Relaxed structures: I4/m CsAgO(101) on Fddd Ag2SO4(001)

2 cells of CsAgO(101) on 4 of Ag2SO4(001), with [010] along [3-10]; the film is strained by −0.4% and −1.8% in the plane and +1.2% along its normal. The learned potential PET-MAD placed the film on the substrate, for up to three pairs of terminations. DFT then relaxed up to 6 Å on each side of the interface, with the rest of the substrate held and the rest of the film rigid, and the same atoms of each slab alone.

The interface (80 Ag, 32 Cs, 128 O and 24 S atoms), relaxed in r2SCAN+rVV10:
264
Lattice="-8.6615 5.0776 0 -5.7743 -10.1552 0 0 0 56" pbc="T T F"
O -10.956 -6.733 7.579
O -5.182 -6.733 7.579
O -12.147 -3.429 7.577
O -6.373 -3.429 7.577
O -8.069 -1.655 7.579
O -2.295 -1.655 7.579
O -9.26 1.649 7.577
O -3.486 1.649 7.577
S -10.104 -7.616 8.407
S -4.33 -7.616 8.407
S -7.217 -2.538 8.407
S -1.443 -2.538 8.407
Ag -12.921 -5.847 8.501
Ag -7.146 -5.847 8.501
Ag -10.169 -4.269 8.507
Ag -4.394 -4.269 8.507
Ag -10.034 -0.77 8.501
Ag -4.259 -0.77 8.501
Ag -7.282 0.809 8.507
Ag -1.507 0.809 8.507
O -5.198 -8.482 9.282
O -9.228 -6.748 9.269
O -8.085 -3.404 9.282
O -2.311 -3.404 9.282
O -12.115 -1.671 9.269
O -6.341 -1.671 9.269
O -5.198 1.674 9.282
O -9.228 3.407 9.269
O -12.402 -5.943 10.868
O -6.628 -5.943 10.868
O -10.696 -4.211 10.869
O -4.922 -4.21 10.869
O -9.515 -0.866 10.868
O -3.741 -0.866 10.868
O -7.809 0.867 10.869
O -2.035 0.867 10.869
Ag -8.71 -6.881 11.645
Ag -11.597 -1.803 11.645
Ag -5.823 -1.803 11.645
Ag -8.71 3.274 11.645
Ag -5.731 -8.341 11.652
S -11.549 -5.077 11.722
S -5.774 -5.077 11.722
Ag -8.619 -3.263 11.652
Ag -2.844 -3.263 11.652
S -8.662 0 11.722
S -2.887 0 11.722
Ag -5.731 1.814 11.652
O -10.704 -5.945 12.582
O -4.93 -5.945 12.582
O -12.393 -4.21 12.582
O -6.618 -4.21 12.582
O -7.817 -0.868 12.582
O -2.043 -0.868 12.582
O -9.505 0.868 12.582
O -3.731 0.868 12.582
O -6.374 -8.484 14.02
O -8.062 -6.749 14.02
O -9.261 -3.407 14.02
O -3.487 -3.407 14.02
O -10.949 -1.671 14.02
O -5.175 -1.671 14.02
O -6.374 1.671 14.02
O -8.062 3.407 14.02
S -7.218 -7.616 14.878
Ag -10.105 -5.776 14.878
Ag -4.331 -5.776 14.878
Ag -12.992 -4.38 14.878
Ag -7.218 -4.38 14.878
S -10.105 -2.539 14.878
S -4.331 -2.539 14.878
Ag -7.218 -0.698 14.878
Ag -1.444 -0.698 14.878
Ag -10.105 0.698 14.878
Ag -4.331 0.698 14.878
S -7.218 2.539 14.878
O -8.062 -8.484 15.736
O -6.374 -6.749 15.736
O -10.949 -3.407 15.736
O -5.175 -3.407 15.736
O -9.261 -1.671 15.736
O -3.487 -1.671 15.736
O -8.062 1.671 15.736
O -6.374 3.407 15.736
O -9.505 -5.945 17.174
O -3.731 -5.945 17.174
O -13.592 -4.21 17.174
O -7.817 -4.21 17.174
O -6.618 -0.868 17.174
O -0.844 -0.868 17.174
O -10.704 0.868 17.174
O -4.93 0.868 17.174
Ag -8.662 -8.314 18.032
Ag -5.774 -6.919 18.032
S -8.662 -5.078 18.032
S -2.887 -5.078 18.032
Ag -11.549 -3.237 18.032
Ag -5.774 -3.237 18.032
Ag -8.662 -1.841 18.032
Ag -2.887 -1.841 18.032
S -5.774 0 18.032
S 0 0 18.032
Ag -8.661 1.841 18.032
Ag -5.774 3.237 18.032
O -6.618 -9.287 18.89
O -7.817 -5.945 18.89
O -9.505 -4.21 18.89
O -3.731 -4.21 18.89
O -10.704 -0.868 18.89
O -4.93 -0.868 18.89
O -6.618 0.868 18.89
O -7.817 4.21 18.89
O -5.14 -6.637 20.319
O -10.91 -6.532 20.34
O -6.487 -3.429 20.331
O -2.315 -1.726 20.338
O -3.58 1.753 20.277
O -12.126 -3.329 20.354
O -8.207 -1.699 20.369
O -9.33 1.565 20.362
Ag -1.568 0.631 21.099
Ag -7.184 0.723 21.144
S -4.361 -7.572 21.192
S -10.105 -7.468 21.162
Ag -13.112 -5.829 21.25
Ag -7.156 -5.74 21.241
Ag -4.426 -4.355 21.247
S -1.496 -2.617 21.205
S -7.292 -2.527 21.203
Ag -4.321 -0.579 21.167
Ag -10.053 -4.135 21.294
Ag -10.202 -0.845 21.373
O -5.31 -8.476 21.905
O -6.378 -1.605 21.939
O -9.152 -6.693 22.008
O -5.212 1.875 22.04
O -2.384 -3.449 22.068
O -9.299 3.312 22.075
O -8.054 -3.333 22.186
O -12.258 -1.697 22.18
O -11.576 -5.087 22.936
O -2.087 0.713 23.376
O -7.718 1.083 23.402
O -4.083 -0.728 23.492
O -5.073 -4.026 23.702
O -6.754 -5.808 23.794
O -9.491 -0.538 23.793
Ag -6.011 -8.079 24.092
Ag -6.416 -1.801 24.219
Ag -5.99 2.271 24.24
S -3.094 0.07 24.272
Ag -8.872 -6.81 24.383
S -11.669 -4.801 24.378
Ag -2.956 -3.162 24.395
S -8.573 0.429 24.442
Ag -8.751 3.661 24.414
S -5.889 -4.891 24.607
O -11.017 -3.543 24.741
O -13.128 -4.737 24.788
O -3.802 1.147 25.021
O -9.362 1.49 25.144
O -11.048 -5.934 25.157
O -2.4 -0.863 25.2
Ag -11.244 -0.787 25.432
O -7.686 -0.254 25.419
O -5.001 -5.712 25.466
O -6.742 -4.013 25.456
Ag -8.811 -2.942 25.79
Cs -5.022 -0.786 27.064
Cs -12.906 -2.998 27.231
O -10.22 -1.887 27.175
Ag -10.847 -0.191 28.23
Ag -8.45 -1.766 28.305
Cs -6.989 3.421 28.418
Cs -5.715 -4.314 28.479
O -3.105 0.369 28.464
Ag -9.489 -7.937 28.972
Ag -1.199 0.641 29.017
O -2.953 -3.829 29.424
O -6.724 -1.699 29.399
O -10.156 -6.127 29.676
O -13.704 -4.123 29.688
Ag -7.27 0.126 30.158
Ag -9.729 1.611 30.158
Ag -5.719 -7.401 30.429
Ag -8.255 -5.862 30.388
Cs -10.984 -3.631 30.62
Cs -3.905 -1.337 30.604
O -7.848 1.94 30.909
O -6.345 -5.572 31.098
Cs -3.704 -5.011 32.185
Cs -7.185 -2.982 32.181
Cs -5.238 2.575 32.182
Cs -8.6 4.526 32.178
O -11.778 -4.959 33.318
O -4.56 -2.42 33.318
Cs -7.048 -6.83 33.783
Cs -8.492 0.787 33.783
Ag -9.915 -4.623 34.081
Ag -12.411 -3.173 34.087
Ag -2.697 -2.084 34.081
Ag -5.193 -0.634 34.087
O -4.372 -6.455 34.845
O -8.05 -4.286 34.84
O -5.816 1.161 34.845
O -9.494 3.33 34.84
Ag -8.676 -2.497 35.607
Ag -11.174 -1.038 35.61
Ag -1.458 0.042 35.607
Ag -3.956 1.5 35.61
Cs -5.377 -3.907 35.908
Cs -6.82 3.709 35.908
O -7.867 -8.326 36.373
O -9.31 -0.71 36.373
Cs -5.263 -7.745 37.516
Cs -8.719 -5.733 37.493
Cs -6.707 -0.129 37.516
Cs -10.162 1.883 37.493
O -6.117 -5.159 38.638
O -7.561 2.458 38.638
Cs -10.049 -1.952 39.103
Cs -2.831 0.587 39.103
Ag -4.254 -4.822 39.401
Ag -6.75 -3.373 39.407
Ag -5.697 2.794 39.401
Ag -8.193 4.244 39.407
O -5.929 -9.193 40.165
O -9.607 -7.025 40.16
O -7.373 -1.577 40.165
O -11.051 0.592 40.16
Ag -10.233 -5.235 40.927
Ag -12.731 -3.777 40.929
Ag -3.015 -2.696 40.927
Ag -5.513 -1.238 40.929
Cs -6.934 -6.646 41.228
Cs -8.377 0.971 41.228
O -10.867 -3.448 41.693
O -3.65 -0.909 41.693
Cs -11.686 -0.828 42.778
Cs -4.468 1.711 42.778
Cs -8.276 -2.869 42.883
Cs -1.059 -0.33 42.883
O -7.63 -7.856 44.019
O -9.073 -0.239 44.019
Cs -11.65 -4.717 44.421
Cs -4.432 -2.178 44.421
Ag -5.717 -7.531 44.708
Ag -7.161 0.086 44.708
Ag -8.299 -6.092 44.841
Ag -9.743 1.524 44.841
O -12.467 -2.132 45.378
O -5.249 0.407 45.378
O -8.967 -4.346 45.708
O -1.749 -1.807 45.708
Ag -4.479 -5.464 46.195
Ag -5.922 2.153 46.195
Ag -7.04 -4.007 46.368
Ag -8.484 3.609 46.368
Cs -9.831 -1.649 46.453
Cs -2.613 0.889 46.453
O -12.343 -6.232 46.941
O -5.125 -3.693 46.941
Cs -10.251 -5.244 48.19
Cs -3.034 -2.705 48.19

The strained slab of I4/m CsAgO(101) alone (32 Ag, 32 Cs and 32 O atoms), relaxed in r2SCAN+rVV10:
96
Lattice="-8.6615 5.0776 0 -5.7743 -10.1552 0 0 0 34.56" pbc="T T F"
Cs -12.393 -3.045 6.697
Cs -5.168 -0.514 6.696
O -10.243 -2.058 7.808
O -3.022 0.479 7.809
Ag -6.899 -9.361 8.432
Cs -5.558 -4.097 8.363
Ag -8.345 -1.744 8.429
Cs -6.999 3.519 8.362
Ag -9.443 -7.904 8.56
Ag -10.889 -0.286 8.559
O -13.643 -3.968 9.128
O -6.428 -1.429 9.125
O -10.126 -6.166 9.392
O -2.909 -3.626 9.391
Ag -5.653 -7.291 9.967
Ag -7.099 0.326 9.964
Ag -8.22 -5.849 10.074
Ag -9.665 1.769 10.072
Cs -10.941 -3.582 10.349
Cs -3.726 -1.043 10.35
O -6.314 -5.521 10.774
O -7.759 2.095 10.772
Cs -7.107 -2.894 11.911
Cs -8.55 4.722 11.911
Cs -3.689 -4.932 11.982
Cs -5.134 2.684 11.982
O -11.728 -4.857 13.079
O -4.51 -2.319 13.079
Cs -6.998 -6.728 13.543
Cs -8.441 0.888 13.543
Ag -9.864 -4.521 13.841
Ag -12.36 -3.071 13.847
Ag -2.646 -1.982 13.841
Ag -5.142 -0.533 13.847
O -4.322 -6.353 14.605
O -8 -4.185 14.6
O -5.765 1.263 14.605
O -9.444 3.432 14.6
Ag -8.625 -2.395 15.367
Ag -11.124 -0.937 15.37
Ag -1.407 0.144 15.367
Ag -3.906 1.602 15.37
Cs -5.327 -3.806 15.669
Cs -6.77 3.811 15.669
O -7.816 -8.225 16.133
O -9.26 -0.608 16.133
Cs -5.213 -7.643 17.276
Cs -8.668 -5.632 17.253
Cs -6.656 -0.027 17.276
Cs -10.112 1.985 17.253
O -6.067 -5.057 18.398
O -7.51 2.559 18.398
Cs -9.998 -1.85 18.863
Cs -2.78 0.689 18.863
Ag -4.203 -4.721 19.161
Ag -6.699 -3.271 19.167
Ag -5.647 2.896 19.161
Ag -8.143 4.346 19.167
O -5.879 -9.092 19.925
O -9.557 -6.923 19.92
O -7.322 -1.475 19.925
O -11.001 0.694 19.92
Ag -10.182 -5.133 20.687
Ag -12.681 -3.675 20.689
Ag -2.965 -2.594 20.687
Ag -5.463 -1.136 20.689
Cs -6.884 -6.544 20.988
Cs -8.327 1.072 20.988
O -10.817 -3.346 21.453
O -3.599 -0.808 21.453
Cs -11.636 -0.726 22.538
Cs -4.418 1.813 22.538
Cs -8.226 -2.767 22.643
Cs -1.008 -0.228 22.643
O -7.579 -7.754 23.78
O -9.023 -0.137 23.78
Cs -11.6 -4.615 24.181
Cs -4.382 -2.077 24.181
Ag -5.667 -7.429 24.468
Ag -7.11 0.187 24.468
Ag -8.249 -5.99 24.601
Ag -9.692 1.626 24.601
O -12.416 -2.03 25.138
O -5.199 0.509 25.138
O -8.917 -4.244 25.469
O -1.699 -1.706 25.469
Ag -4.428 -5.362 25.955
Ag -5.872 2.255 25.955
Ag -6.99 -3.906 26.128
Ag -8.434 3.711 26.128
Cs -9.781 -1.548 26.213
Cs -2.563 0.991 26.213
O -12.292 -6.13 26.701
O -5.074 -3.591 26.701
Cs -10.201 -5.143 27.95
Cs -2.983 -2.604 27.95

The interface (80 Ag, 32 Cs, 128 O and 24 S atoms), relaxed in r2SCAN+rVV10:
264
Lattice="-8.6615 5.0776 0 -5.7743 -10.1552 0 0 0 56" pbc="T T F"
O -10.956 -6.733 7.483
O -5.182 -6.733 7.483
O -12.147 -3.429 7.481
O -6.373 -3.429 7.481
O -8.069 -1.655 7.483
O -2.295 -1.655 7.483
O -9.26 1.649 7.481
O -3.486 1.649 7.481
S -10.104 -7.616 8.311
S -4.33 -7.616 8.311
S -7.217 -2.538 8.311
S -1.443 -2.538 8.311
Ag -12.921 -5.847 8.405
Ag -7.146 -5.847 8.405
Ag -10.169 -4.269 8.411
Ag -4.394 -4.269 8.411
Ag -10.034 -0.77 8.405
Ag -4.259 -0.77 8.405
Ag -7.282 0.809 8.411
Ag -1.507 0.809 8.411
O -5.198 -8.482 9.185
O -9.228 -6.748 9.173
O -8.085 -3.404 9.185
O -2.311 -3.404 9.185
O -12.115 -1.671 9.173
O -6.341 -1.671 9.173
O -5.198 1.674 9.185
O -9.228 3.407 9.173
O -12.402 -5.943 10.772
O -6.628 -5.943 10.772
O -10.696 -4.211 10.773
O -4.922 -4.21 10.773
O -9.515 -0.866 10.772
O -3.741 -0.866 10.772
O -7.809 0.867 10.773
O -2.035 0.867 10.773
Ag -8.71 -6.881 11.549
Ag -11.597 -1.803 11.549
Ag -5.823 -1.803 11.549
Ag -8.71 3.274 11.549
Ag -5.731 -8.341 11.556
S -11.549 -5.077 11.625
S -5.774 -5.077 11.625
Ag -8.619 -3.263 11.556
Ag -2.844 -3.263 11.556
S -8.662 0 11.625
S -2.887 0 11.625
Ag -5.731 1.814 11.556
O -10.704 -5.945 12.486
O -4.93 -5.945 12.486
O -12.393 -4.21 12.486
O -6.618 -4.21 12.486
O -7.817 -0.868 12.486
O -2.043 -0.868 12.486
O -9.505 0.868 12.486
O -3.731 0.868 12.486
O -6.374 -8.484 13.923
O -8.062 -6.749 13.923
O -9.261 -3.407 13.923
O -3.487 -3.407 13.923
O -10.949 -1.671 13.923
O -5.175 -1.671 13.923
O -6.374 1.671 13.923
O -8.062 3.407 13.923
S -7.218 -7.616 14.782
Ag -10.105 -5.776 14.782
Ag -4.331 -5.776 14.782
Ag -12.992 -4.38 14.782
Ag -7.218 -4.38 14.782
S -10.105 -2.539 14.782
S -4.331 -2.539 14.782
Ag -7.218 -0.698 14.782
Ag -1.444 -0.698 14.782
Ag -10.105 0.698 14.782
Ag -4.331 0.698 14.782
S -7.218 2.539 14.782
O -8.062 -8.484 15.64
O -6.374 -6.749 15.64
O -10.949 -3.407 15.64
O -5.175 -3.407 15.64
O -9.261 -1.671 15.64
O -3.487 -1.671 15.64
O -8.062 1.671 15.64
O -6.374 3.407 15.64
O -9.505 -5.945 17.078
O -3.731 -5.945 17.078
O -13.592 -4.21 17.078
O -7.817 -4.21 17.078
O -6.618 -0.868 17.078
O -0.844 -0.868 17.078
O -10.704 0.868 17.078
O -4.93 0.868 17.078
Ag -8.662 -8.314 17.936
Ag -5.774 -6.919 17.936
S -8.662 -5.078 17.936
S -2.887 -5.078 17.936
Ag -11.549 -3.237 17.936
Ag -5.774 -3.237 17.936
Ag -8.662 -1.841 17.936
Ag -2.887 -1.841 17.936
S -5.774 0 17.936
S 0 0 17.936
Ag -8.661 1.841 17.936
Ag -5.774 3.237 17.936
O -6.618 -9.287 18.794
O -7.817 -5.945 18.794
O -9.505 -4.21 18.794
O -3.731 -4.21 18.794
O -10.704 -0.868 18.794
O -4.93 -0.868 18.794
O -6.618 0.868 18.794
O -7.817 4.21 18.794
O -10.956 -6.834 20.225
O -5.235 -6.805 20.227
O -12.082 -3.358 20.25
O -3.379 1.671 20.214
O -6.266 -3.267 20.314
O -2.33 -1.811 20.287
O -8.024 -1.592 20.323
O -9.223 1.598 20.257
S -4.329 -7.605 21.082
Ag -12.934 -5.78 21.143
Ag -7.226 -5.67 21.05
Ag -10.048 -4.379 21.107
Ag -1.415 0.631 21.145
S -10.085 2.441 21.125
S -4.28 2.491 21.061
Ag -4.373 -4.331 21.233
S -7.154 -2.445 21.181
Ag -10.056 -0.831 21.214
Ag -4.242 -0.774 21.192
Ag -7.234 0.782 21.21
O -9.264 -6.762 21.934
O -12.195 -1.573 21.918
O -5.085 1.543 21.896
O -5.11 -8.518 21.964
O -2.216 -3.547 22.011
O -7.991 -3.357 22.007
O -9.252 3.353 21.957
O -6.341 -1.567 22.07
O -6.46 -5.946 23.268
O -12.049 -6.11 23.445
O -10.612 -4.102 23.402
O -3.524 -1.024 23.632
O -1.928 0.842 23.552
O -7.808 1.002 23.728
O -4.819 -4.203 23.802
O -9.099 -1.083 23.83
Ag -11.331 -1.832 24.145
Ag -8.441 -7.023 24.151
Ag -5.508 1.455 24.182
Ag -8.466 3.417 24.237
Ag -5.52 -8.706 24.326
S -11.276 -5.125 24.284
S -5.68 -5.301 24.358
Ag -8.3 -3.459 24.367
Ag -2.494 -3.284 24.362
Ag -5.693 -1.928 24.446
S -2.701 -0.086 24.464
S -8.425 -0.021 24.649
O -4.814 -6.346 24.992
O -10.227 -5.85 25.036
O -12.2 -4.433 25.206
O -1.745 -0.866 25.282
O -3.591 0.748 25.313
O -6.603 -4.743 25.375
O -7.362 -0.631 25.484
O -9.422 0.661 25.515
Cs -3.362 -5.041 27.298
Cs -5.401 2.644 27.323
O -3.955 -2.561 28.232
O -11.251 -5.14 28.541
Cs -6.622 -6.984 28.628
Cs -8.096 0.425 28.716
Ag -4.669 -0.8 28.913
Ag -2.11 -2.209 28.989
Ag -11.929 -3.323 29.06
Ag -9.374 -4.787 29.159
O -3.909 -6.558 29.711
O -5.353 0.965 29.716
O -7.524 -4.494 29.941
O -8.956 3.106 29.866
Ag -3.469 1.328 30.441
Ag -10.711 -1.191 30.531
Ag -0.921 -0.126 30.498
Ag -8.173 -2.677 30.607
Cs -4.871 -3.966 30.805
Cs -6.339 3.561 30.908
O -7.367 -8.465 31.175
O -8.842 -0.863 31.294
Cs -4.771 -7.86 32.4
Cs -8.185 -5.926 32.441
Cs -6.19 -0.253 32.411
Cs -9.651 1.736 32.427
O -5.568 -5.287 33.569
O -7.011 2.329 33.569
Cs -9.499 -2.08 34.034
Cs -2.281 0.459 34.034
Ag -3.704 -4.951 34.331
Ag -6.2 -3.501 34.337
Ag -5.148 2.666 34.331
Ag -7.644 4.116 34.337
O -5.38 -9.322 35.096
O -9.058 -7.153 35.091
O -6.823 -1.705 35.096
O -10.502 0.463 35.091
Ag -9.684 -5.363 35.858
Ag -12.182 -3.905 35.86
Ag -2.466 -2.824 35.858
Ag -4.964 -1.366 35.86
Cs -6.385 -6.774 36.159
Cs -7.828 0.842 36.159
O -10.318 -3.577 36.623
O -3.1 -1.038 36.623
Cs -11.17 -0.984 37.743
Cs -3.952 1.555 37.743
Cs -7.714 -2.995 37.767
Cs -0.496 -0.457 37.767
O -7.125 -8.025 38.889
O -8.568 -0.409 38.889
Cs -11.056 -4.818 39.353
Cs -3.838 -2.279 39.353
Ag -5.261 -7.689 39.651
Ag -7.757 -6.239 39.657
Ag -6.705 -0.073 39.651
Ag -9.201 1.377 39.657
O -8.38 -4.444 40.415
O -12.059 -2.275 40.41
O -1.163 -1.905 40.415
O -4.841 0.264 40.41
Ag -4.023 -5.563 41.178
Ag -6.521 -4.105 41.18
Ag -5.466 2.054 41.178
Ag -7.965 3.512 41.18
Cs -9.385 -1.896 41.479
Cs -2.167 0.643 41.479
O -11.875 -6.315 41.943
O -4.657 -3.776 41.943
Cs -9.232 -5.705 43.056
Cs -12.696 -3.755 43.112
Cs -2.014 -3.166 43.056
Cs -5.478 -1.216 43.112
O -10.072 -3.102 44.264
O -2.854 -0.563 44.264
Cs -5.38 -5.095 44.666
Cs -6.823 2.521 44.666
Ag -10.743 -1.285 44.964
Ag -3.525 1.254 44.964
Ag -8.209 -2.816 45.085
Ag -0.991 -0.278 45.085
O -9.966 -7.078 45.639
O -2.748 -4.54 45.639
O -13.583 -5.095 45.961
O -6.365 -2.556 45.961
Ag -8.121 -6.811 46.463
Ag -9.564 0.805 46.463
Ag -5.585 -8.328 46.622
Ag -7.028 -0.712 46.622
Cs -10.839 -4.51 46.7
Cs -3.622 -1.971 46.7
O -6.257 -6.509 47.199
O -7.701 1.108 47.199
Cs -6.445 -4.189 48.422
Cs -7.889 3.428 48.422

The strained slab of I4/m CsAgO(101) alone (32 Ag, 32 Cs and 32 O atoms), relaxed in r2SCAN+rVV10:
96
Lattice="-8.6615 5.0776 0 -5.7743 -10.1552 0 0 0 34.56" pbc="T T F"
Cs -3.787 -4.916 6.711
Cs -5.229 2.703 6.711
O -11.199 -5.091 7.814
O -3.983 -2.553 7.811
Cs -6.614 -7.087 8.367
Ag -11.87 -3.284 8.426
Ag -4.653 -0.746 8.423
Cs -8.058 0.528 8.365
Ag -9.338 -4.773 8.559
Ag -2.121 -2.236 8.556
O -3.883 -6.532 9.112
O -5.326 1.084 9.109
O -7.494 -4.513 9.396
O -8.938 3.102 9.393
Ag -10.693 -1.181 9.963
Ag -3.475 1.357 9.961
Ag -8.163 -2.696 10.075
Ag -0.946 -0.159 10.073
Cs -4.862 -3.965 10.364
Cs -6.307 3.651 10.364
O -7.389 -8.498 10.776
O -8.832 -0.88 10.777
Cs -4.744 -7.862 11.924
Cs -6.187 -0.245 11.924
Cs -8.202 -5.898 11.966
Cs -9.646 1.719 11.966
O -5.563 -5.295 13.081
O -7.007 2.322 13.081
Cs -9.495 -2.088 13.545
Cs -2.277 0.451 13.545
Ag -3.7 -4.958 13.843
Ag -6.196 -3.508 13.849
Ag -5.144 2.658 13.843
Ag -7.64 4.108 13.849
O -5.375 -9.329 14.607
O -9.054 -7.16 14.602
O -6.819 -1.713 14.607
O -10.497 0.456 14.602
Ag -9.679 -5.371 15.369
Ag -12.177 -3.913 15.372
Ag -2.461 -2.832 15.369
Ag -4.96 -1.374 15.372
Cs -6.38 -6.782 15.671
Cs -7.824 0.835 15.671
O -10.314 -3.584 16.135
O -3.096 -1.045 16.135
Cs -7.71 -3.003 17.278
Cs -11.165 -0.991 17.255
Cs -0.492 -0.464 17.278
Cs -3.948 1.548 17.255
O -7.12 -8.033 18.4
O -8.564 -0.417 18.4
Cs -11.052 -4.826 18.865
Cs -3.834 -2.287 18.865
Ag -5.257 -7.697 19.163
Ag -7.753 -6.247 19.169
Ag -6.701 -0.08 19.163
Ag -9.197 1.37 19.169
O -8.376 -4.451 19.927
O -12.055 -2.282 19.922
O -1.158 -1.912 19.927
O -4.837 0.256 19.922
Ag -4.018 -5.57 20.689
Ag -6.517 -4.112 20.692
Ag -5.462 2.046 20.689
Ag -7.96 3.504 20.692
Cs -9.381 -1.903 20.991
Cs -2.163 0.635 20.991
O -11.871 -6.322 21.455
O -4.653 -3.784 21.455
Cs -9.227 -5.713 22.567
Cs -12.691 -3.763 22.623
Cs -2.009 -3.174 22.567
Cs -5.473 -1.224 22.623
O -10.067 -3.11 23.775
O -2.849 -0.571 23.775
Cs -5.375 -5.103 24.178
Cs -6.819 2.514 24.178
Ag -10.739 -1.292 24.475
Ag -3.521 1.246 24.475
Ag -8.204 -2.824 24.597
Ag -0.987 -0.285 24.597
O -9.962 -7.086 25.151
O -2.744 -4.547 25.151
O -13.579 -5.103 25.473
O -6.361 -2.564 25.473
Ag -8.116 -6.819 25.974
Ag -9.56 0.798 25.974
Ag -5.58 -8.335 26.133
Ag -7.024 -0.719 26.133
Cs -10.835 -4.518 26.211
Cs -3.617 -1.979 26.211
O -6.253 -6.516 26.711
O -7.697 1.1 26.711
Cs -6.441 -4.196 27.933
Cs -7.885 3.42 27.933
